Relaxed point defects in BeCN2 (I-4m2)

Each is one defect in a periodic cell, named by the atoms that it adds and removes. Nearby atoms may have rearranged, and its site needn't be the most stable one. Unless it was free, the lattice is the bulk crystal's, which may come from another functional.

One interstitial Be atom (Be21C20N40, charge +2), loosely relaxed in r2SCAN:
81
Lattice="2.9701 2.9701 8.5706 7.4253 -4.4552 4.2853 5.9402 8.9103 0" pbc="T T T"
N 2.981 1.465 0.932
N 5.876 7.421 0.874
C 5.931 1.476 2.133
C 5.926 7.422 2.123
C 8.909 7.423 2.145
C 2.964 1.477 2.153
C 5.939 4.434 2.156
N 8.874 1.469 3.34
N 5.971 7.426 3.323
N 5.951 -1.503 3.359
N 2.951 1.493 3.379
N 5.92 1.496 3.354
N 5.924 4.459 3.374
N 8.876 4.476 3.354
N 8.919 7.435 3.37
Be 1.491 1.491 4.25
Be 4.467 -1.455 4.274
Be 7.429 -1.447 4.283
Be 10.244 1.345 4.288
Be 4.448 1.5 4.272
Be 7.38 1.493 4.283
Be 11.881 2.967 4.286
Be 7.398 4.45 4.294
Be 4.45 4.463 4.295
Be 10.253 4.598 4.283
Be 7.475 7.377 4.286
N 10.452 2.964 5.145
N 7.445 -2.934 5.227
N 4.455 0.017 5.194
N 7.413 0.018 5.202
N 10.37 -0.036 5.217
N 4.453 2.975 5.204
N 7.441 2.97 5.202
N 7.418 5.935 5.203
N 10.378 5.975 5.212
N 7.42 8.883 5.251
C 7.442 -2.952 6.45
C 4.476 0.001 6.411
C 7.433 0.008 6.424
C 10.385 -0.02 6.442
C 4.472 2.98 6.422
C 7.432 2.969 6.426
C 10.419 2.963 6.397
C 7.42 5.942 6.428
C 10.392 5.952 6.437
C 7.427 8.924 6.452
N 7.449 -0.002 7.648
N 4.487 2.99 7.648
N 7.429 2.968 7.648
N 10.39 2.963 7.596
N 10.434 8.889 7.638
N 10.395 0.002 7.662
N 10.402 5.927 7.656
N 13.38 5.935 7.671
N 7.426 5.955 7.65
N 7.431 8.971 7.701
Be 8.909 0.045 8.549
Be 5.976 -0.004 8.56
Be 5.966 2.962 8.574
Be 8.864 2.967 8.594
Be 11.877 2.959 8.608
Be 3.109 3.115 8.572
Be 5.938 5.904 8.573
Be 8.908 5.904 8.575
Be 11.879 5.938 8.568
Be 9.056 8.76 8.567
N 8.912 -1.474 9.545
N 5.925 1.47 9.493
N 8.911 1.489 9.483
N 11.876 1.499 9.482
N 8.914 4.432 9.479
N 11.881 4.439 9.465
N 8.93 7.385 9.501
N 11.891 7.414 9.481
C 8.917 1.482 10.707
C 11.881 1.492 10.708
C 11.861 4.438 10.688
C 11.867 7.427 10.699
C 14.855 7.404 10.744
N 11.885 1.482 11.93
N 14.854 7.366 11.996

One interstitial Be atom (Be21C20N40), loosely relaxed in r2SCAN:
81
Lattice="2.9701 2.9701 8.5706 7.4253 -4.4552 4.2853 5.9402 8.9103 0" pbc="T T T"
N 2.958 1.444 0.861
N 5.889 7.41 0.965
C 2.998 1.465 2.084
C 5.952 1.456 2.149
C 5.944 4.436 2.133
C 5.937 7.436 2.199
C 8.889 7.437 2.176
N 3.018 1.491 3.302
N 8.909 4.516 3.35
N 5.941 -1.441 3.387
N 5.97 1.506 3.371
N 8.91 1.479 3.365
N 5.947 4.492 3.354
N 5.971 7.467 3.41
N 8.907 7.489 3.397
Be 10.4 1.315 4.188
Be 1.493 1.474 4.192
Be 10.404 4.639 4.163
Be 4.459 -1.423 4.289
Be 7.424 -1.415 4.287
Be 4.458 1.513 4.264
Be 7.436 1.52 4.312
Be 4.449 4.467 4.268
Be 7.431 4.523 4.289
Be 11.89 2.975 4.359
Be 7.458 7.567 4.437
N 7.437 -2.915 5.149
N 4.467 0.048 5.2
N 7.44 0.044 5.244
N 10.397 -0.048 5.22
N 4.467 2.991 5.173
N 7.452 3.027 5.207
N 10.444 2.98 5.229
N 7.435 5.994 5.222
N 10.407 5.996 5.197
N 7.429 9.046 5.249
C 7.404 -2.954 6.371
C 4.464 0.01 6.419
C 10.38 -0.037 6.447
C 4.46 2.981 6.391
C 7.435 2.98 6.43
C 10.389 5.944 6.419
C 7.429 5.966 6.443
C 7.426 9.603 6.406
C 7.438 0.002 6.471
C 10.408 2.958 6.461
N 4.457 2.968 7.616
N 10.379 5.892 7.641
N 13.329 5.925 7.589
N 10.405 8.872 7.643
N 7.43 -0.051 7.692
N 10.377 -0.035 7.668
N 7.419 2.916 7.652
N 10.383 2.933 7.673
N 7.425 5.921 7.665
N 7.431 9.053 7.695
Be 11.88 5.92 8.548
Be 8.913 8.728 8.465
Be 5.923 2.925 8.56
Be 8.876 2.89 8.599
Be 11.889 2.966 8.611
Be 5.941 5.907 8.564
Be 8.899 5.866 8.571
Be 11.877 8.887 8.585
Be 8.903 -0.141 8.702
N 8.907 -1.634 9.516
N 8.894 1.418 9.516
N 5.901 1.455 9.52
N 11.88 1.481 9.485
N 8.893 4.383 9.497
N 11.864 4.448 9.49
N 8.907 7.351 9.481
N 11.863 7.388 9.477
C 8.903 1.459 10.737
C 11.88 1.495 10.708
C 11.877 4.451 10.711
C 14.846 6.72 10.673
C 11.875 7.43 10.696
N 11.881 1.52 11.929
N 14.854 7.278 11.96
Be 10.393 -1.307 12.716

One interstitial Be atom (Be21C20N40, charge -2), loosely relaxed in r2SCAN:
81
Lattice="2.9701 2.9701 8.5706 7.4253 -4.4552 4.2853 5.9402 8.9103 0" pbc="T T T"
Be 0.153 -0.022 0.112
N 5.78 7.404 0.833
N 3.043 1.452 0.939
C 2.997 -1.49 2.072
C 5.945 1.476 2.088
C 5.234 7.417 2.117
C 2.979 1.456 2.159
C 5.949 4.464 2.205
N 5.918 1.512 3.319
N 5.805 7.45 3.268
N 8.943 7.441 3.287
N 5.959 -1.504 3.356
N 2.942 1.461 3.385
N 8.877 1.475 3.409
N 5.911 4.513 3.429
N 8.85 4.511 3.397
Be 7.289 7.458 4.128
Be 7.441 -1.486 4.306
Be 10.373 1.407 4.31
Be 4.441 1.477 4.264
Be 7.389 1.553 4.278
Be 4.451 4.48 4.319
Be 10.364 7.415 4.264
Be 10.226 4.438 4.406
Be 7.358 4.654 4.431
Be 7.416 10.249 4.396
N 10.538 2.951 5.134
N 4.449 -0.007 5.182
N 7.379 0.032 5.201
N 4.452 2.943 5.218
N 7.407 3.035 5.2
N 10.359 5.942 5.217
N 7.366 6.148 5.195
N 7.387 8.795 5.215
N 7.459 -2.972 5.26
N 10.354 -0.042 5.258
C 7.42 0.009 6.422
C 4.482 2.957 6.439
C 7.466 3 6.419
C 11.092 2.953 6.411
C 10.383 5.941 6.444
C 7.406 6.66 6.398
C 7.403 8.263 6.4
C 10.391 8.889 6.406
C 10.383 -0.023 6.472
C 13.38 5.928 6.488
N 7.445 -0.026 7.645
N 7.501 2.942 7.638
N 10.54 2.962 7.578
N 7.433 6.008 7.586
N 7.417 8.892 7.63
N 10.409 8.863 7.627
N 10.407 -0.01 7.699
N 4.517 2.987 7.662
N 13.36 5.921 7.706
N 10.407 5.95 7.662
Be 9.061 2.975 8.419
Be 6.079 5.927 8.506
Be 8.796 5.947 8.492
Be 8.927 0.001 8.558
Be 6.037 2.966 8.558
Be 11.899 2.972 8.619
Be 11.861 5.933 8.609
Be 8.909 8.824 8.589
Be 11.88 8.889 8.562
N 5.956 1.464 9.416
N 8.945 4.425 9.441
N 8.908 -1.489 9.482
N 8.953 1.483 9.476
N 11.867 4.482 9.538
N 11.885 7.43 9.522
N 11.87 1.467 9.56
N 8.954 7.387 9.557
C 8.912 -1.485 10.693
C 8.941 1.482 10.698
C 11.85 7.454 10.749
C 11.888 1.468 10.779
C 11.863 4.472 10.757
N 14.857 7.427 11.924
N 11.895 1.479 12.002
Be 14.842 5.877 12.665

One interstitial Be atom (Be21C20N40, charge -4, atomic moments summing to 1.2 μB), loosely relaxed in r2SCAN:
81
Lattice="2.9701 2.9701 8.5706 7.4253 -4.4552 4.2853 5.9402 8.9103 0" pbc="T T T"
N 5.874 7.413 0.78
N 2.987 1.436 0.934
C 5.853 7.435 2.019
C 2.995 -1.494 2.073
C 5.94 1.443 2.154
C 2.992 1.465 2.166
C 5.979 4.453 2.23
N 5.86 7.459 3.229
N 5.969 -1.525 3.333
N 8.975 7.486 3.285
N 3.003 1.501 3.383
N 8.916 1.536 3.353
N 5.96 1.593 3.372
N 8.93 4.56 3.414
N 5.976 4.518 3.453
Be 4.591 -1.423 4.172
Be 7.335 -1.437 4.185
Be 10.414 1.331 4.223
Be 7.412 -4.25 4.254
Be 4.457 1.521 4.277
Be 7.429 1.589 4.285
Be 4.46 4.477 4.299
Be 10.435 4.663 4.259
Be 7.477 7.512 4.256
Be 7.442 4.707 4.487
N 7.423 0.086 5.131
N 10.311 -0.05 5.184
N 4.499 0.052 5.191
N 4.48 2.987 5.219
N 10.502 2.979 5.155
N 7.425 6.167 5.209
N 7.503 -2.908 5.306
N 7.489 3.064 5.257
N 10.365 6.018 5.273
N 7.418 8.83 5.258
C 7.381 0.006 6.351
C 10.412 -0.045 6.4
C 10.423 2.944 6.39
C 4.452 3 6.437
C 7.426 6.71 6.444
C 7.416 8.196 6.444
C 10.382 8.894 6.405
C 7.455 2.99 6.481
C 10.369 5.956 6.487
C 13.39 5.964 6.531
N 7.36 -0.092 7.566
N 10.472 -0.05 7.617
N 10.356 2.899 7.604
N 7.43 5.968 7.623
N 10.37 8.811 7.63
N 7.418 2.873 7.694
N 4.454 3.016 7.66
N 10.386 5.888 7.713
N 7.42 8.884 7.699
N 13.336 5.93 7.75
Be 8.904 -0.111 8.544
Be 11.868 2.946 8.549
Be 8.78 5.827 8.496
Be 6.048 5.878 8.472
Be 8.877 8.698 8.514
Be 11.874 8.848 8.547
Be 5.942 2.95 8.583
Be 11.863 5.925 8.608
Be 8.86 2.7 8.757
Be 14.81 5.936 8.967
N 5.874 1.427 9.419
N 8.887 1.247 9.49
N 11.868 1.505 9.464
N 8.881 4.317 9.51
N 11.847 4.405 9.484
N 11.852 7.402 9.542
N 8.904 -1.428 9.562
N 8.939 7.359 9.581
C 8.918 -0.777 10.737
C 8.914 0.704 10.726
C 11.878 1.497 10.69
C 11.881 4.439 10.703
C 11.89 7.462 10.766
N 11.888 1.476 11.908
N 14.862 7.472 12.007
Be 14.877 5.947 12.424

One interstitial Be atom (Be21C20N40, charge -3, atomic moments summing to 0.6 μB), loosely relaxed in r2SCAN:
81
Lattice="2.9701 2.9701 8.5706 7.4253 -4.4552 4.2853 5.9402 8.9103 0" pbc="T T T"
N 5.872 7.419 0.786
N 2.993 1.439 0.952
C 5.862 7.44 2.024
C 2.997 -1.488 2.082
C 5.94 1.439 2.155
C 2.978 1.47 2.181
C 5.981 4.451 2.224
N 5.874 7.467 3.234
N 5.971 -1.537 3.323
N 8.98 7.489 3.294
N 2.978 1.504 3.401
N 8.916 1.527 3.354
N 5.954 1.584 3.372
N 5.98 4.52 3.447
N 8.934 4.565 3.41
Be 4.589 -1.429 4.189
Be 7.341 -1.436 4.199
Be 10.413 1.325 4.221
Be 7.476 7.502 4.246
Be 7.414 -4.256 4.263
Be 4.456 1.521 4.278
Be 7.424 1.59 4.288
Be 4.47 4.479 4.294
Be 10.427 4.662 4.266
Be 7.439 4.695 4.476
N 7.41 0.083 5.144
N 4.497 0.049 5.186
N 10.316 -0.044 5.194
N 4.476 2.989 5.221
N 10.512 2.989 5.153
N 7.423 6.166 5.216
N 7.489 -2.912 5.306
N 7.484 3.065 5.264
N 10.368 6.017 5.267
N 7.421 8.828 5.261
C 7.386 0.006 6.363
C 10.407 -0.042 6.408
C 10.423 2.946 6.387
C 4.456 2.999 6.44
C 7.422 6.69 6.442
C 7.417 8.21 6.433
C 10.384 8.894 6.401
C 7.451 2.989 6.488
C 10.37 5.954 6.482
C 13.388 5.966 6.531
N 7.374 -0.086 7.581
N 10.463 -0.051 7.627
N 10.351 2.893 7.6
N 7.427 5.968 7.618
N 10.369 8.812 7.626
N 7.414 2.872 7.701
N 4.449 3.026 7.662
N 10.383 5.887 7.707
N 7.421 8.886 7.682
N 13.343 5.936 7.751
Be 8.908 -0.099 8.518
Be 8.779 5.825 8.501
Be 6.049 5.884 8.482
Be 8.88 8.696 8.515
Be 11.865 8.853 8.549
Be 11.87 2.948 8.551
Be 5.937 2.955 8.589
Be 11.858 5.921 8.606
Be 8.861 2.726 8.731
Be 14.829 5.917 8.912
N 5.884 1.431 9.428
N 8.893 1.245 9.497
N 11.867 1.506 9.468
N 8.885 4.312 9.509
N 11.851 4.404 9.484
N 11.859 7.399 9.538
N 8.906 -1.425 9.561
N 8.939 7.356 9.576
C 8.914 -0.814 10.715
C 8.918 0.741 10.719
C 11.879 1.501 10.695
C 11.878 4.437 10.703
C 11.888 7.458 10.762
N 11.885 1.477 11.913
N 14.859 7.469 11.976
Be 14.87 5.942 12.437

One interstitial Be atom (Be21C20N40, charge -1, atomic moments summing to 0.6 μB), loosely relaxed in r2SCAN:
81
Lattice="2.9701 2.9701 8.5706 7.4253 -4.4552 4.2853 5.9402 8.9103 0" pbc="T T T"
Be 0.166 -0.048 0.098
N 3.03 1.483 0.907
N 5.816 7.379 0.851
C 2.981 -1.5 2.117
C 2.979 1.477 2.126
C 5.915 1.473 2.122
C 5.936 4.448 2.169
C 5.203 7.399 2.166
N 5.858 1.444 3.349
N 2.938 1.478 3.348
N 5.836 7.393 3.335
N 8.89 7.378 3.335
N 5.916 -1.531 3.374
N 8.758 1.448 3.449
N 5.907 4.416 3.384
N 8.867 4.42 3.387
Be 7.267 7.385 4.101
Be 11.873 2.897 4.203
Be 7.403 10.369 4.24
Be 7.398 -1.519 4.304
Be 4.405 1.456 4.276
Be 7.305 1.461 4.305
Be 7.373 4.428 4.305
Be 4.45 4.457 4.323
Be 10.349 7.385 4.279
Be 10.191 1.499 4.389
Be 10.207 4.402 4.459
N 7.41 8.874 5.104
N 7.447 -3.008 5.219
N 4.392 -0.035 5.218
N 7.331 -0.037 5.229
N 10.372 -0.007 5.242
N 4.43 2.924 5.216
N 7.363 2.947 5.21
N 10.536 2.957 5.172
N 7.39 5.915 5.192
N 10.352 5.92 5.23
C 7.274 8.914 6.313
C 7.426 -0.016 6.445
C 4.494 2.943 6.437
C 7.465 2.965 6.429
C 13.352 5.909 6.442
C 7.422 5.952 6.411
C 10.399 8.887 6.437
C 10.408 0.007 6.463
C 11.165 2.961 6.465
C 10.399 5.927 6.456
N 7.154 8.97 7.528
N 7.528 2.982 7.648
N 10.558 2.977 7.648
N 7.442 5.99 7.64
N 7.494 0.01 7.665
N 10.425 -0.002 7.683
N 4.553 2.967 7.659
N 10.421 5.958 7.675
N 13.342 5.952 7.661
N 10.487 8.907 7.657
Be 9.127 2.982 8.424
Be 6.039 0.007 8.578
Be 8.957 0.031 8.57
Be 6.05 2.972 8.561
Be 11.915 2.961 8.632
Be 11.892 5.921 8.605
Be 5.956 5.963 8.583
Be 8.928 5.951 8.566
Be 9.283 8.94 8.83
N 8.918 -1.491 9.466
N 5.994 1.49 9.464
N 8.972 1.489 9.497
N 8.956 4.471 9.476
N 8.974 7.431 9.512
N 11.92 7.448 9.515
N 11.898 1.416 9.581
N 11.907 4.507 9.586
C 8.954 -1.514 10.681
C 8.923 1.469 10.715
C 11.882 7.426 10.738
C 11.883 1.438 10.796
C 11.809 4.475 10.799
N 14.924 7.364 11.908
N 11.873 1.487 12.021

One interstitial Be atom (Be21C20N40, charge +1, atomic moments summing to 0.7 μB), loosely relaxed in r2SCAN:
81
Lattice="2.9701 2.9701 8.5706 7.4253 -4.4552 4.2853 5.9402 8.9103 0" pbc="T T T"
N 2.971 1.455 0.895
N 5.889 7.415 0.912
C 2.979 1.474 2.117
C 5.942 1.466 2.141
C 5.943 4.435 2.147
C 5.932 7.429 2.155
C 8.9 7.431 2.158
N 2.978 1.497 3.339
N 5.947 -1.479 3.373
N 5.946 1.502 3.363
N 8.892 1.476 3.352
N 5.936 4.478 3.366
N 8.894 4.499 3.355
N 5.964 7.448 3.36
N 8.911 7.464 3.382
Be 10.319 1.329 4.244
Be 1.489 1.479 4.229
Be 10.328 4.613 4.232
Be 4.464 -1.444 4.279
Be 7.427 -1.437 4.285
Be 4.45 1.503 4.264
Be 7.408 1.507 4.297
Be 11.885 2.971 4.328
Be 4.451 4.465 4.284
Be 7.414 4.491 4.293
Be 7.468 7.472 4.352
N 7.445 -2.929 5.189
N 4.46 0.029 5.195
N 7.421 0.029 5.22
N 10.382 -0.045 5.221
N 4.461 2.98 5.183
N 7.444 3.001 5.202
N 10.448 2.971 5.188
N 7.425 5.974 5.211
N 10.387 5.985 5.209
N 7.425 8.963 5.247
C 7.423 -2.954 6.412
C 4.47 0.002 6.413
C 7.433 0.004 6.444
C 10.384 -0.029 6.447
C 4.467 2.976 6.402
C 7.434 2.975 6.426
C 10.411 2.959 6.431
C 10.389 5.948 6.433
C 7.424 5.966 6.435
C 7.426 9.279 6.439
N 7.425 2.94 7.648
N 10.384 2.946 7.635
N 4.475 2.974 7.627
N 13.351 5.93 7.631
N 10.422 8.876 7.638
N 7.439 -0.027 7.667
N 10.388 -0.013 7.667
N 7.425 5.945 7.656
N 10.392 5.909 7.653
N 7.429 8.996 7.721
Be 8.992 8.747 8.523
Be 5.958 -0.012 8.573
Be 8.905 -0.037 8.612
Be 5.946 2.945 8.565
Be 8.868 2.929 8.597
Be 11.881 2.964 8.611
Be 5.938 5.906 8.566
Be 8.902 5.885 8.573
Be 11.881 5.932 8.562
N 8.914 -1.545 9.512
N 5.916 1.465 9.505
N 8.905 1.453 9.498
N 11.878 1.491 9.48
N 8.904 4.407 9.488
N 11.871 4.443 9.478
N 8.922 7.367 9.493
N 11.877 7.405 9.482
C 8.911 1.463 10.722
C 11.879 1.493 10.705
C 11.869 4.445 10.7
C 14.852 7.054 10.704
C 11.873 7.432 10.701
N 11.881 1.498 11.926
N 14.855 7.329 11.987
Be 10.472 -1.334 12.793
